Relaxed structures from a DFT study of these cases:
- RuO4 adsorbed on a full inhibitor layer of pivalic acid (bound by tBuCOOH + OH* → C5H9O2* + H2O; 2.8 per nm²) on amorphous SiO2 with 4.1 OH per nm²
- the reaction [C5H8O2]H* + RuO4 → [C5H8O2]ORuO2(OH)* at a full inhibitor layer of pivalic acid (bound by tBuCOOH + OH* → C5H9O2* + H2O; 2.8 per nm²) on amorphous SiO2 with 4.1 OH per nm²
- the reaction O-H* + RuO4 → O-RuO3(OH)* at a full inhibitor layer of pivalic acid (bound by tBuCOOH + OH* → C5H9O2* + H2O; 2.8 per nm²) on amorphous SiO2 with 4.1 OH per nm²
- RuO4 adsorbed on a full inhibitor layer of pivalic acid (bound by tBuCOOH + OH* → C5H9O2* + H2O; 2.8 per nm²), less one molecule per cell, on amorphous SiO2 with 4.1 OH per nm²
- the reaction O-H* + RuO4 → O-RuO3(OH)* at a full inhibitor layer of pivalic acid (bound by tBuCOOH + OH* → C5H9O2* + H2O; 2.8 per nm²), less one molecule per cell, on amorphous SiO2 with 4.1 OH per nm²
- the reaction [C5H8O2]H* + RuO4 → [C5H8O2]ORuO2(OH)* at a full inhibitor layer of pivalic acid (bound by tBuCOOH + OH* → C5H9O2* + H2O; 2.8 per nm²), less one molecule per cell, on amorphous SiO2 with 4.1 OH per nm²

They can include metastable forms and reference structures, such as a clean host or a free molecule. Learned potentials proposed many of the starting structures, and made any amorphous part.

A slab (C15H36O67RuSi29), relaxed in r2SCAN+rVV10 with the first 34 atoms held:
148
Lattice="12.0481 0 0 -0.1842 12.0409 0 0 0 27.5" pbc="T T F"
H 6.495 8.504 6
H 1.397 2.37 6.221
H 5.891 4.253 6.189
H 11.44 11.547 6.235
O 0.269 11.591 6.618
O 0.771 2.226 6.933
O 8.161 3.645 7.092
H 10.633 4.226 7.212
Si 6.606 3.958 7.436
Si 6.571 8.685 7.449
Si 0.771 0.764 7.654
O 7.192 10.182 7.743
H 2.94 4.14 7.884
Si 9.444 3.98 8.027
O 5.941 2.668 8.148
O 7.549 7.546 8.092
O 5.076 8.57 8.086
O 2.237 0.405 8.21
O 6.488 5.182 8.481
O 9.145 0.083 8.704
O 11.695 0.874 8.784
O 9.067 5.368 8.81
O 3.884 10.753 8.875
O 9.703 2.679 8.951
Si 7.654 6.183 8.968
Si 7.948 10.878 9
Si 3.326 0.06 9.347
Si 10.2 1.178 9.301
Si 4.285 9.267 9.312
O 8.806 9.659 9.647
O 2.968 8.441 9.835
O 6.863 11.426 10.101
O 5.329 9.28 10.562
O 2.308 11.819 10.685
Si 3.004 4.305 9.335
O 2.991 5.899 9.485
O 4.469 1.166 9.661
Si 5.356 2.52 9.664
O 4.379 3.753 9.985
O 1.8 3.602 10.165
O 7.318 6.462 10.517
Si 2.843 7.031 10.599
O 6.517 2.622 10.809
O 10.336 1.1 10.899
Si 9.203 9.483 11.211
O 1.411 6.809 11.332
O 10.686 10.032 11.453
O 11.727 3.285 11.553
O 4.138 7.037 11.591
Si 1.296 3.329 11.685
O 9.029 7.975 11.732
Si 7.102 11.49 11.706
O 9.028 3.182 11.761
Si 10.444 2.377 11.901
Si 4.992 8.393 11.924
Si 7.599 2.444 12.001
Si 7.701 7.066 11.958
Si 2.014 0.304 12.134
O 7.945 0.866 12.07
O 8.178 10.363 12.106
O 1.97 1.937 12.224
O 0.321 11.846 12.352
O 6.431 7.937 12.518
O 1.687 4.585 12.666
O 5.859 11.309 12.726
Si 1.16 6.131 12.796
Si 11.442 10.603 12.758
O 4.015 9.255 12.884
O 8.091 5.906 12.993
O 0.301 9.367 13.255
O 2.759 11.627 13.255
O 10.71 1.796 13.368
O 11.7 6.144 13.406
O 7.097 2.778 13.515
O 1.933 7.187 13.782
O 10.361 11.212 13.834
Si 3.373 10.29 13.958
Si 10.31 0.674 14.427
Si 1.136 8.507 14.351
H 7.935 10.225 14.386
Si 5.952 11.289 14.378
Si 8.548 5.755 14.54
O 9.157 4.279 14.732
Si 7.416 1.859 14.825
O 6.24 0.763 14.918
O 8.794 0.992 14.876
O 9.686 6.853 14.937
O 2.269 9.53 14.882
O 7.135 10.329 14.91
Si 11.289 6.551 14.966
O 4.55 10.747 14.952
H 4.668 5.128 15.138
H 5.116 7.574 15.081
O 7.14 6.11 15.322
O 0.023 7.939 15.377
O 11.964 2.857 15.623
H 9.399 3.962 15.629
O 11.304 0.726 15.747
H 11.823 4.514 15.871
H 2.522 0.863 16.03
O 11.759 5.471 16.044
C -0.021 1.785 16.175
O 7.296 2.725 16.208
C 4.485 5.194 16.212
C 4.984 7.643 16.161
H 3.426 5.417 16.365
H 3.939 7.887 16.366
O 9.831 9.884 16.361
H 5.604 8.461 16.528
H 1.28 11.56 16.504
C 6.787 5.957 16.616
H 4.703 4.223 16.663
C 1.929 0.444 16.847
C 5.329 6.316 16.846
H 2.152 3.179 17.048
O 9.323 3.021 17.112
C 0.876 1.449 17.347
C 8.166 2.699 17.252
O 7.56 5.538 17.445
H 7.468 0.153 17.645
H 2.609 0.201 17.666
O 7.748 8.691 17.711
Ru 9.399 9.02 17.74
H 5.561 1.818 17.795
C 1.551 2.726 17.837
O 10.26 7.581 17.809
H 11.426 11.934 18.125
H 0.816 3.463 18.164
C 5.058 6.412 18.344
H 9.005 0.495 18.468
C 7.925 0.649 18.506
C 0.035 0.816 18.462
C 7.583 2.156 18.538
H 4.001 6.629 18.509
C 6.068 2.337 18.609
H 5.803 3.393 18.566
H 2.207 2.492 18.678
H 11.306 1.504 18.799
H 5.65 7.211 18.794
H 5.305 5.483 18.857
O 9.759 9.949 19.1
H 0.68 0.582 19.312
H 7.54 0.178 19.412
H 5.705 1.932 19.556
H 9.346 2.686 19.692
C 8.267 2.831 19.725
H 8.066 3.904 19.72
H 7.886 2.404 20.654

A slab (C15H36O63Si29), relaxed in r2SCAN+rVV10 with the first 34 atoms held:
143
Lattice="12.0481 0 0 -0.1842 12.0409 0 0 0 27.5" pbc="T T F"
H 6.495 8.504 6
H 1.397 2.37 6.221
H 5.891 4.253 6.189
H 11.44 11.547 6.235
O 0.269 11.591 6.618
O 0.771 2.226 6.933
O 8.161 3.645 7.092
H 10.633 4.226 7.212
Si 6.606 3.958 7.436
Si 6.571 8.685 7.449
Si 0.771 0.764 7.654
O 7.192 10.182 7.743
H 2.94 4.14 7.884
Si 9.444 3.98 8.027
O 5.941 2.668 8.148
O 7.549 7.546 8.092
O 5.076 8.57 8.086
O 2.237 0.405 8.21
O 6.488 5.182 8.481
O 9.145 0.083 8.704
O 11.695 0.874 8.784
O 9.067 5.368 8.81
O 3.884 10.753 8.875
O 9.703 2.679 8.951
Si 7.654 6.183 8.968
Si 7.948 10.878 9
Si 3.326 0.06 9.347
Si 10.2 1.178 9.301
Si 4.285 9.267 9.312
O 8.806 9.659 9.647
O 2.968 8.441 9.835
O 6.863 11.426 10.101
O 5.329 9.28 10.562
O 2.308 11.819 10.685
Si 3.005 4.303 9.335
O 2.991 5.896 9.486
O 4.469 1.166 9.659
Si 5.357 2.519 9.665
O 4.38 3.753 9.984
O 1.802 3.598 10.164
O 7.315 6.462 10.516
Si 2.843 7.031 10.598
O 6.519 2.617 10.808
O 10.336 1.099 10.897
Si 9.193 9.482 11.215
O 1.412 6.809 11.332
O 10.669 10.04 11.471
O 11.728 3.283 11.555
O 4.137 7.038 11.591
Si 1.297 3.327 11.684
O 9.022 7.975 11.734
Si 7.094 11.496 11.705
O 9.029 3.179 11.761
Si 10.445 2.373 11.901
Si 4.992 8.393 11.925
Si 7.601 2.44 12.002
Si 7.698 7.059 11.959
Si 2.007 0.302 12.132
O 7.953 0.863 12.068
O 8.156 10.353 12.11
O 1.967 1.935 12.223
O 0.314 11.847 12.347
O 6.43 7.934 12.519
O 1.691 4.584 12.661
O 5.844 11.334 12.717
Si 1.162 6.128 12.795
Si 11.444 10.602 12.769
O 4.023 9.257 12.89
O 8.088 5.897 12.989
O 0.316 9.368 13.243
O 2.748 11.62 13.252
O 10.714 1.78 13.361
O 11.703 6.141 13.401
O 7.096 2.771 13.514
O 1.935 7.184 13.782
O 10.382 11.202 13.871
Si 3.37 10.29 13.959
H 7.824 10.102 14.228
Si 1.138 8.505 14.348
Si 10.317 0.674 14.436
Si 5.945 11.303 14.37
Si 8.559 5.723 14.53
O 9.184 4.251 14.694
Si 7.424 1.862 14.829
O 6.247 0.767 14.934
O 8.803 1.002 14.88
O 9.683 6.827 14.934
O 2.272 9.525 14.883
O 7.149 10.353 14.867
O 4.543 10.764 14.949
Si 11.287 6.552 14.959
H 4.64 5.277 15.099
H 5.272 7.694 15.114
O 7.149 6.04 15.323
O 0.011 7.948 15.362
O 11.977 2.882 15.566
H 9.428 3.922 15.589
O 11.316 0.756 15.753
H 11.843 4.527 15.863
H 2.561 0.965 15.956
O 11.773 5.483 16.043
C 0 1.822 16.143
O 7.305 2.738 16.207
C 4.451 5.328 16.172
C 5.131 7.743 16.193
H 3.406 5.612 16.323
H 4.111 8.074 16.397
H 1.354 11.639 16.446
H 4.604 4.335 16.602
C 6.797 5.933 16.621
H 5.818 8.494 16.587
C 1.99 0.532 16.782
C 5.36 6.374 16.844
H 2.159 3.271 16.955
O 9.348 3.032 17.076
C 8.186 2.738 17.241
C 0.926 1.517 17.3
O 7.551 5.505 17.461
H 2.688 0.302 17.589
H 7.457 0.222 17.719
H 5.577 1.915 17.838
C 1.586 2.813 17.762
H 0.844 3.538 18.099
H 11.54 11.977 18.131
C 5.071 6.453 18.339
C 0.129 0.877 18.442
H 9.006 0.562 18.513
C 7.611 2.247 18.55
H 4.023 6.718 18.491
C 7.93 0.736 18.559
C 6.099 2.449 18.631
H 2.265 2.599 18.59
H 5.849 3.508 18.56
H 11.388 1.549 18.786
H 5.263 5.504 18.838
H 5.693 7.211 18.818
H 0.8 0.678 19.279
H 7.545 0.3 19.482
H 5.742 2.076 19.593
H 9.396 2.812 19.65
C 8.317 2.949 19.708
H 8.107 4.019 19.69
H 7.963 2.534 20.654

A slab (C15H36O63Si29), relaxed in r2SCAN+rVV10 with the first 34 atoms held:
143
Lattice="12.0481 0 0 -0.1842 12.0409 0 0 0 27.5" pbc="T T F"
H 6.495 8.504 6
H 1.397 2.37 6.221
H 5.891 4.253 6.189
H 11.44 11.547 6.235
O 0.269 11.591 6.618
O 0.771 2.226 6.933
O 8.161 3.645 7.092
H 10.633 4.226 7.212
Si 6.606 3.958 7.436
Si 6.571 8.685 7.449
Si 0.771 0.764 7.654
O 7.192 10.182 7.743
H 2.94 4.14 7.884
Si 9.444 3.98 8.027
O 5.941 2.668 8.148
O 7.549 7.546 8.092
O 5.076 8.57 8.086
O 2.237 0.405 8.21
O 6.488 5.182 8.481
O 9.145 0.083 8.704
O 11.695 0.874 8.784
O 9.067 5.368 8.81
O 3.884 10.753 8.875
O 9.703 2.679 8.951
Si 7.654 6.183 8.968
Si 7.948 10.878 9
Si 3.326 0.06 9.347
Si 10.2 1.178 9.301
Si 4.285 9.267 9.312
O 8.806 9.659 9.647
O 2.968 8.441 9.835
O 6.863 11.426 10.101
O 5.329 9.28 10.562
O 2.308 11.819 10.685
Si 3.006 4.297 9.332
O 3 5.893 9.464
O 4.473 1.164 9.657
Si 5.357 2.517 9.663
O 4.379 3.749 9.987
O 1.801 3.594 10.162
O 7.305 6.455 10.515
Si 2.847 7.022 10.578
O 6.529 2.625 10.796
O 10.324 1.098 10.906
Si 9.188 9.478 11.219
O 1.408 6.791 11.293
O 10.662 10.015 11.505
O 11.726 3.268 11.556
O 4.138 7.025 11.574
Si 1.297 3.309 11.679
O 9.005 7.968 11.732
Si 7.084 11.491 11.703
O 9.03 3.168 11.8
Si 10.448 2.361 11.925
Si 4.978 8.387 11.919
Si 7.588 2.443 12.006
Si 7.676 7.064 11.955
Si 1.999 0.281 12.138
O 7.926 0.863 12.081
O 8.15 10.353 12.109
O 1.957 1.918 12.226
O 0.304 11.812 12.291
O 6.416 7.941 12.519
O 1.679 4.574 12.653
O 5.825 11.311 12.7
Si 1.156 6.122 12.757
Si 11.43 10.61 12.798
O 4.003 9.229 12.888
O 8.038 5.906 13.004
O 2.765 11.582 13.22
O 11.687 6.149 13.346
O 0.254 9.362 13.33
O 10.737 1.819 13.416
O 7.048 2.791 13.504
O 1.926 7.176 13.74
O 10.346 11.236 13.868
Si 3.355 10.266 13.96
H 7.842 10.162 14.202
Si 5.921 11.291 14.35
Si 1.138 8.477 14.363
Si 10.267 0.691 14.458
Si 8.505 5.792 14.546
O 8.737 1.031 14.835
Si 7.347 1.863 14.81
O 9.083 4.309 14.78
O 7.16 10.384 14.847
O 6.176 0.765 14.894
Si 11.272 6.521 14.906
O 9.685 6.859 14.892
O 2.28 9.483 14.895
O 4.545 10.713 14.947
O 0.979 0.17 15.129
H 5.09 7.631 15.101
O 7.151 6.246 15.37
O 0.067 7.835 15.4
H 4.303 6.124 15.585
H 9.17 3.951 15.7
H 11.251 4.494 15.834
O 11.053 0.877 15.903
O 11.699 5.339 15.924
C 4.65 7.096 15.942
C 0.325 0.604 16.046
O 7.213 2.703 16.215
H 3.783 7.66 16.29
H 6.709 8.815 16.646
C 6.869 6.143 16.686
H 2.911 1.094 16.751
H 1.193 3.013 16.958
O 9.234 3.098 17.083
C 5.648 6.953 17.091
C 8.097 2.709 17.241
H 2.296 11.51 17.274
C 0.855 0.906 17.43
O 7.563 5.505 17.441
H 6.788 0.345 17.545
C 2.333 0.53 17.485
C 6.193 8.341 17.482
C 0.666 2.407 17.699
H 11.659 2.681 17.692
H 5.353 8.981 17.765
H 8.485 0.212 18.046
H 5.464 2.432 18.014
H 4.567 5.324 18.04
C 7.507 0.613 18.321
C 4.981 6.3 18.3
H 6.877 8.264 18.329
H -0.039 11.058 18.266
H 11.044 0.358 18.423
C 0.051 0.09 18.453
H 2.727 0.747 18.479
C 7.561 2.141 18.532
H 4.162 6.933 18.644
H 1.078 2.648 18.681
C 6.156 2.673 18.821
H 6.175 3.753 18.956
H 5.69 6.17 19.117
H 7.193 0.142 19.255
H 0.433 0.295 19.455
H 9.513 2.089 19.487
H 5.787 2.212 19.74
C 8.516 2.492 19.668
H 8.603 3.573 19.777
H 8.138 2.074 20.603

A slab (C15H36O67RuSi29), relaxed in r2SCAN+rVV10 with the first 34 atoms held:
148
Lattice="12.0481 0 0 -0.1842 12.0409 0 0 0 27.5" pbc="T T F"
H 6.495 8.504 6
H 1.397 2.37 6.221
H 5.891 4.253 6.189
H 11.44 11.547 6.235
O 0.269 11.591 6.618
O 0.771 2.226 6.933
O 8.161 3.645 7.092
H 10.633 4.226 7.212
Si 6.606 3.958 7.436
Si 6.571 8.685 7.449
Si 0.771 0.764 7.654
O 7.192 10.182 7.743
H 2.94 4.14 7.884
Si 9.444 3.98 8.027
O 5.941 2.668 8.148
O 7.549 7.546 8.092
O 5.076 8.57 8.086
O 2.237 0.405 8.21
O 6.488 5.182 8.481
O 9.145 0.083 8.704
O 11.695 0.874 8.784
O 9.067 5.368 8.81
O 3.884 10.753 8.875
O 9.703 2.679 8.951
Si 7.654 6.183 8.968
Si 7.948 10.878 9
Si 3.326 0.06 9.347
Si 10.2 1.178 9.301
Si 4.285 9.267 9.312
O 8.806 9.659 9.647
O 2.968 8.441 9.835
O 6.863 11.426 10.101
O 5.329 9.28 10.562
O 2.308 11.819 10.685
Si 3.01 4.295 9.334
O 3.013 5.892 9.463
O 4.475 1.162 9.658
Si 5.362 2.515 9.663
O 4.382 3.745 9.99
O 1.804 3.597 10.166
O 7.297 6.464 10.509
Si 2.847 7.021 10.576
O 6.54 2.622 10.789
O 10.342 1.106 10.907
Si 9.185 9.476 11.217
O 1.404 6.774 11.283
O 10.662 10.012 11.492
O 11.739 3.277 11.58
O 4.131 7.032 11.582
Si 1.31 3.309 11.687
O 9.007 7.965 11.731
Si 7.088 11.494 11.706
O 9.044 3.164 11.806
Si 10.464 2.359 11.94
Si 7.675 7.065 11.948
Si 4.98 8.389 11.921
Si 7.601 2.439 11.999
Si 2 0.282 12.138
O 7.948 0.862 12.066
O 8.146 10.347 12.11
O 1.967 1.917 12.226
O 0.309 11.805 12.288
O 6.419 7.94 12.518
O 1.722 4.571 12.657
O 5.837 11.337 12.719
Si 1.181 6.111 12.756
Si 11.429 10.605 12.784
O 4.02 9.241 12.897
O 8.041 5.895 12.978
O 2.768 11.586 13.217
O 0.245 9.354 13.324
O 10.76 1.804 13.426
O 11.73 6.092 13.392
O 7.044 2.779 13.492
O 1.943 7.198 13.707
O 10.346 11.223 13.854
Si 3.363 10.278 13.96
H 7.834 10.163 14.23
Si 1.144 8.478 14.347
Si 5.925 11.313 14.37
Si 10.279 0.676 14.461
Si 8.531 5.742 14.507
O 9.116 4.26 14.673
O 8.75 1.032 14.824
Si 7.372 1.88 14.812
O 6.201 0.78 14.933
Si 11.274 6.502 14.924
O 9.688 6.832 14.88
O 2.278 9.49 14.886
O 7.143 10.373 14.868
O 4.538 10.744 14.955
O 0.985 0.185 15.132
H 5.37 7.894 15.059
O 7.173 6.157 15.348
H 4.479 6.378 15.25
O 0.079 7.824 15.392
H 9.378 3.943 15.569
O 1.067 3.191 15.715
C 4.808 7.284 15.765
O 11.028 0.745 15.939
O 11.511 5.302 15.983
C 0.27 0.366 16.089
H 3.921 7.842 16.07
O 7.271 2.753 16.197
O 1.963 5.765 16.18
C 6.891 6.157 16.662
Ru 1.08 4.47 16.801
H 6.782 8.828 16.913
H 2.588 11.888 16.949
O 9.306 3.152 17.045
C 5.644 6.965 16.999
H 0.894 10.051 17.077
C 8.159 2.8 17.218
C 0.691 0.112 17.523
H 2.379 1.486 17.484
O 7.591 5.601 17.476
H 6.997 0.399 17.637
H 4.417 5.27 17.609
C 6.162 8.276 17.622
H 11.272 10.379 17.577
C 2.181 0.424 17.66
C 0.27 10.645 17.744
H 10.985 4.699 17.755
H 5.308 8.906 17.882
H 5.51 2.384 17.957
C 4.804 6.204 18.027
O 2.077 3.936 18.06
H 8.672 0.407 18.219
O 11.818 4.428 18.182
H 3.953 6.822 18.321
C 7.66 0.761 18.425
H 11.998 1.985 18.373
H 10.858 0.647 18.467
C 11.913 0.91 18.528
C 7.611 2.301 18.534
H 6.741 8.074 18.525
H 2.511 0.184 18.673
C 6.164 2.748 18.749
H 6.101 3.834 18.785
H 0.525 10.393 18.775
H 5.386 5.968 18.918
H 7.33 0.333 19.373
H 0.217 0.686 19.537
H 9.536 2.472 19.531
H 5.808 2.348 19.7
C 8.504 2.791 19.67
H 8.487 3.881 19.723
H 8.139 2.391 20.618

A slab (C15H36O67RuSi29), relaxed in r2SCAN+rVV10 with the first 34 atoms held:
148
Lattice="12.0481 0 0 -0.1842 12.0409 0 0 0 27.5" pbc="T T F"
H 6.495 8.504 6
H 1.397 2.37 6.221
H 5.891 4.253 6.189
H 11.44 11.547 6.235
O 0.269 11.591 6.618
O 0.771 2.226 6.933
O 8.161 3.645 7.092
H 10.633 4.226 7.212
Si 6.606 3.958 7.436
Si 6.571 8.685 7.449
Si 0.771 0.764 7.654
O 7.192 10.182 7.743
H 2.94 4.14 7.884
Si 9.444 3.98 8.027
O 5.941 2.668 8.148
O 7.549 7.546 8.092
O 5.076 8.57 8.086
O 2.237 0.405 8.21
O 6.488 5.182 8.481
O 9.145 0.083 8.704
O 11.695 0.874 8.784
O 9.067 5.368 8.81
O 3.884 10.753 8.875
O 9.703 2.679 8.951
Si 7.654 6.183 8.968
Si 7.948 10.878 9
Si 3.326 0.06 9.347
Si 10.2 1.178 9.301
Si 4.285 9.267 9.312
O 8.806 9.659 9.647
O 2.968 8.441 9.835
O 6.863 11.426 10.101
O 5.329 9.28 10.562
O 2.308 11.819 10.685
Si 3.009 4.296 9.334
O 3.008 5.892 9.466
O 4.475 1.162 9.657
Si 5.361 2.515 9.664
O 4.382 3.746 9.989
O 1.804 3.596 10.167
O 7.295 6.464 10.509
Si 2.846 7.022 10.578
O 6.539 2.622 10.79
O 10.342 1.105 10.906
Si 9.186 9.476 11.217
O 1.405 6.778 11.291
O 10.663 10.011 11.491
O 11.738 3.276 11.58
O 4.132 7.032 11.582
Si 1.31 3.309 11.688
O 9.007 7.965 11.73
Si 7.088 11.494 11.705
O 9.044 3.164 11.805
Si 10.464 2.359 11.94
Si 7.675 7.065 11.947
Si 4.98 8.39 11.921
Si 7.601 2.439 12
Si 2.001 0.282 12.138
O 7.947 0.861 12.066
O 8.147 10.347 12.11
O 1.967 1.917 12.226
O 0.309 11.805 12.286
O 6.419 7.942 12.518
O 1.719 4.571 12.659
O 5.837 11.336 12.718
Si 1.181 6.111 12.762
Si 11.431 10.604 12.783
O 4.019 9.24 12.897
O 8.038 5.893 12.975
O 2.77 11.586 13.216
O 0.252 9.353 13.319
O 10.76 1.802 13.426
O 11.729 6.095 13.397
O 7.047 2.778 13.494
O 1.943 7.195 13.719
O 10.35 11.221 13.855
Si 3.364 10.279 13.96
H 7.833 10.159 14.225
Si 1.145 8.48 14.349
Si 5.927 11.312 14.37
Si 10.281 0.674 14.462
Si 8.532 5.743 14.503
O 9.125 4.264 14.668
O 8.752 1.028 14.826
Si 7.375 1.878 14.813
O 6.204 0.779 14.933
Si 11.267 6.514 14.925
O 9.682 6.842 14.872
O 2.279 9.492 14.887
O 7.145 10.374 14.866
O 4.54 10.744 14.955
O 0.988 0.195 15.12
H 5.362 7.873 15.055
O 7.173 6.147 15.348
H 4.481 6.354 15.27
O 0.073 7.835 15.391
H 9.386 3.943 15.563
O 1.044 3.196 15.84
C 4.808 7.267 15.772
O 11.034 0.75 15.937
O 11.498 5.32 15.992
C 0.283 0.395 16.081
H 3.921 7.823 16.078
O 7.276 2.753 16.197
O 1.947 5.782 16.23
C 6.904 6.162 16.665
H 2.817 0.07 16.908
Ru 1.041 4.516 16.877
H 6.778 8.837 16.894
O 9.314 3.151 17.039
C 5.655 6.965 17.004
H 1.076 10.156 17.104
C 8.168 2.799 17.216
C 0.731 0.192 17.515
H 2.324 1.676 17.459
O 7.617 5.621 17.478
H 6.966 0.41 17.643
C 2.2 0.602 17.632
H 4.444 5.268 17.638
C 6.168 8.286 17.612
H 11.437 10.376 17.609
H 10.933 4.803 17.777
C 0.415 10.716 17.765
H 5.31 8.91 17.873
H 5.522 2.43 17.969
C 4.826 6.209 18.044
H 8.654 0.395 18.186
O 2.004 4.008 18.171
O 11.752 4.538 18.233
H 11.894 2.024 18.316
H 3.972 6.824 18.335
C 7.652 0.761 18.417
H 10.883 0.595 18.491
C 11.911 0.952 18.514
C 7.625 2.3 18.534
H 6.754 8.095 18.512
H 2.561 0.382 18.639
C 6.187 2.768 18.765
H 6.143 3.854 18.822
H 0.691 10.503 18.8
H 5.414 5.988 18.936
H 7.339 0.332 19.371
H 0.257 0.8 19.521
H 9.56 2.434 19.518
H 5.829 2.356 19.71
C 8.535 2.773 19.664
H 8.541 3.863 19.716
H 8.168 2.381 20.614

A slab (C15H36O63Si29), relaxed in r2SCAN+rVV10 with the first 34 atoms held:
143
Lattice="12.0481 0 0 -0.1842 12.0409 0 0 0 27.5" pbc="T T F"
H 6.495 8.504 6
H 1.397 2.37 6.221
H 5.891 4.253 6.189
H 11.44 11.547 6.235
O 0.269 11.591 6.618
O 0.771 2.226 6.933
O 8.161 3.645 7.092
H 10.633 4.226 7.212
Si 6.606 3.958 7.436
Si 6.571 8.685 7.449
Si 0.771 0.764 7.654
O 7.192 10.182 7.743
H 2.94 4.14 7.884
Si 9.444 3.98 8.027
O 5.941 2.668 8.148
O 7.549 7.546 8.092
O 5.076 8.57 8.086
O 2.237 0.405 8.21
O 6.488 5.182 8.481
O 9.145 0.083 8.704
O 11.695 0.874 8.784
O 9.067 5.368 8.81
O 3.884 10.753 8.875
O 9.703 2.679 8.951
Si 7.654 6.183 8.968
Si 7.948 10.878 9
Si 3.326 0.06 9.347
Si 10.2 1.178 9.301
Si 4.285 9.267 9.312
O 8.806 9.659 9.647
O 2.968 8.441 9.835
O 6.863 11.426 10.101
O 5.329 9.28 10.562
O 2.308 11.819 10.685
Si 3.007 4.299 9.335
O 2.985 5.893 9.483
O 4.47 1.166 9.658
Si 5.357 2.518 9.662
O 4.384 3.755 9.985
O 1.81 3.583 10.165
O 7.295 6.469 10.506
Si 2.838 7.028 10.594
O 6.527 2.619 10.797
O 10.332 1.098 10.903
Si 9.195 9.483 11.218
O 1.405 6.795 11.324
O 11.731 3.274 11.55
O 10.668 10.021 11.507
O 4.133 7.035 11.586
Si 1.301 3.308 11.681
O 9.014 7.971 11.725
Si 7.09 11.494 11.706
O 9.034 3.172 11.781
Si 10.453 2.366 11.914
Si 7.684 7.069 11.943
Si 4.986 8.391 11.922
Si 7.598 2.441 11.997
Si 2 0.28 12.137
O 7.945 0.864 12.074
O 8.148 10.35 12.108
O 1.959 1.918 12.235
O 0.305 11.822 12.313
O 6.424 7.937 12.52
O 1.687 4.568 12.661
O 5.84 11.338 12.719
Si 1.156 6.112 12.788
Si 11.439 10.604 12.807
O 4.029 9.246 12.896
O 8.063 5.891 12.958
O 2.76 11.587 13.228
O 0.28 9.355 13.308
O 10.744 1.812 13.397
O 11.697 6.118 13.405
O 7.067 2.784 13.501
O 1.929 7.162 13.771
O 10.332 11.227 13.857
Si 3.363 10.272 13.967
H 7.845 10.16 14.256
Si 10.29 0.687 14.447
Si 1.143 8.479 14.368
Si 5.929 11.311 14.37
Si 8.529 5.73 14.492
O 9.179 4.269 14.661
Si 7.383 1.871 14.812
O 6.208 0.782 14.932
O 8.769 1.033 14.855
Si 11.252 6.535 14.946
O 9.655 6.837 14.899
O 2.308 9.459 14.894
O 7.147 10.385 14.881
O 4.538 10.756 14.954
H 5.229 7.682 15.141
H 4.611 5.258 15.215
O 0.736 11.8 15.218
O 7.125 6.031 15.301
O 0.045 7.866 15.393
H 2.352 2.354 15.564
H 9.283 3.883 15.567
O 11.158 0.927 15.834
C 0.41 0.558 15.965
H 0.847 3.19 15.989
O 11.662 5.413 16.037
O 7.288 2.753 16.198
H 11.057 4.69 16.22
C 5.146 7.759 16.225
C 4.467 5.345 16.294
C 1.665 2.586 16.381
H 3.431 5.64 16.477
H 4.138 8.096 16.47
C 6.832 5.964 16.616
H 5.853 8.519 16.563
H 3.017 0.231 16.671
H 4.631 4.364 16.747
C 5.406 6.405 16.896
O 9.329 3.17 17.005
C 1.158 1.295 17.055
H 2.198 3.187 17.121
C 8.191 2.794 17.201
O 7.628 5.563 17.432
C 2.35 0.451 17.504
H 7.531 0.246 17.663
H 5.641 1.903 17.908
H 11.459 2.258 17.934
H 1.84 11.543 17.934
C 0.253 1.638 18.238
H 9.128 0.612 18.345
H 2.911 0.999 18.264
C 5.193 6.517 18.402
C 8.054 0.756 18.475
C 7.701 2.26 18.524
H 4.161 6.809 18.6
H 11.911 0.732 18.709
C 6.192 2.431 18.687
H 5.917 3.485 18.655
H 5.855 7.269 18.836
H 5.389 5.572 18.908
H 0.834 2.182 18.986
H 7.751 0.296 19.417
H 9.533 2.804 19.555
H 5.892 2.028 19.655
C 8.458 2.947 19.659
H 8.253 4.018 19.661
H 8.142 2.524 20.613
